Relaxed surfaces of Cd4Te3S (P3m1)

Miller indices refer to the conventional cell with roughly a = 4.5 Å, c = 14.7 Å. A slab's termination, or an adsorbate's site, needn't be the most stable one. Unless it was free, the lattice is the bulk crystal's, which may come from another functional.

A (11-20) slab (20 Cd, 5 S and 15 Te atoms), relaxed in r2SCAN+rVV10:
40
Lattice="7.7751 0 0 0 14.7043 0 0 0 23.3579" pbc="T T F"
Te 7.581 4.156 6.825
Te 2.766 8.023 6.826
Te 7.595 11.867 6.877
S 2.56 0.628 7.544
Cd 0.462 6.723 7.593
Cd 2.138 10.593 7.62
Cd 2.102 3.021 7.769
Cd 0.369 14.293 8.048
Cd 6.543 3.281 9.286
Cd 3.852 7.199 9.271
Cd 6.572 10.916 9.304
Te 3.916 4.344 9.386
Te 6.544 8.071 9.361
Te 3.909 11.862 9.377
Cd 3.919 0.016 9.577
S 6.454 0.723 9.584
Cd 0.045 0.092 11.679
S 2.59 0.75 11.679
Cd 2.658 3.313 11.679
Te 7.759 4.237 11.679
Cd 0.005 7.074 11.679
Te 2.646 8.07 11.679
Cd 2.635 10.901 11.679
Te 0 11.923 11.679
Cd 3.919 0.016 13.781
S 6.454 0.723 13.774
Te 3.916 4.344 13.972
Te 6.544 8.071 13.997
Te 3.909 11.862 13.981
Cd 6.543 3.281 14.072
Cd 3.852 7.199 14.087
Cd 6.572 10.916 14.054
Cd 0.369 14.293 15.31
Cd 2.102 3.021 15.589
Cd 2.138 10.593 15.738
S 2.56 0.628 15.814
Cd 0.462 6.723 15.765
Te 7.581 4.156 16.533
Te 2.766 8.023 16.532
Te 7.595 11.867 16.481

A (10-10) slab (12 Cd, 3 S and 9 Te atoms), relaxed in r2SCAN+rVV10 with the first 8 atoms held:
24
Lattice="4.489 0 0 0 14.7043 0 0 0 23.451" pbc="T T F"
Cd 2.244 0.006 11.078
Te 2.244 4.18 11.078
Cd 2.244 6.994 11.078
Te 2.244 11.879 11.078
S 0 0.605 12.373
Cd 0 3.138 12.373
Te 0 8.031 12.373
Cd 0 10.846 12.373
Te 0 3.96 6.843
Te 0 11.786 6.912
Cd 0 6.5 7.782
Cd 0 14.243 8.07
Cd 2.244 3.292 8.38
Te 2.244 8.023 8.42
Cd 2.244 10.974 8.383
S 2.244 0.675 8.639
Cd 0 14.552 14.838
Te 0 4.231 15.003
Cd 0 7.152 15.07
Te 0 11.678 15.073
Cd 2.244 2.729 15.523
Cd 2.244 10.208 15.725
S 2.244 0.358 15.927
Te 2.244 7.681 16.657

A (11-21) slab (20 Cd, 5 S and 15 Te atoms), relaxed in r2SCAN+rVV10 with the first 16 atoms held:
40
Lattice="7.7751 0 0 3.8876 14.8746 0 0 0 25.0491" pbc="T T F"
Cd 2.592 2.425 10.464
Te 7.775 3.455 10.622
Cd 7.775 6.237 11.046
Te 2.592 7.261 11.203
Cd 10.367 10.045 11.628
Te 7.775 11.066 11.783
Cd 7.775 13.864 12.211
S 10.367 14.456 12.301
Cd 6.479 2.086 12.683
Te 3.888 3.116 12.84
Cd 3.888 5.898 13.265
Te 6.479 6.923 13.422
Cd 6.479 9.706 13.846
Te 3.888 10.727 14.002
Cd 3.888 13.525 14.429
S 6.479 14.118 14.52
Te 7.493 11.68 7
Cd 10.04 11.831 7.795
Te 3.701 3.69 8.176
S 10.163 14.775 8.251
Te 6.754 7.333 8.621
Cd 7.8 13.95 8.565
Cd 5.987 2.349 8.825
Cd 4.363 6.156 9.335
Cd 6.819 10.017 9.297
Te 4.16 11.219 9.573
Cd 3.859 13.977 10.203
S 6.308 14.783 10.324
Cd 2.611 1.782 15.071
Te 7.758 2.855 15.055
Cd 9.968 9.131 15.581
Te 2.618 6.407 15.707
Cd 7.633 5.683 15.793
Cd 8.203 12.762 15.837
Te 7.569 10.169 16.415
S 10.326 13.837 16.494
Cd 5.953 1.381 16.553
Cd 4.5 4.923 17.396
Te 3.626 2.309 17.619
Te 6.576 6.382 18.18
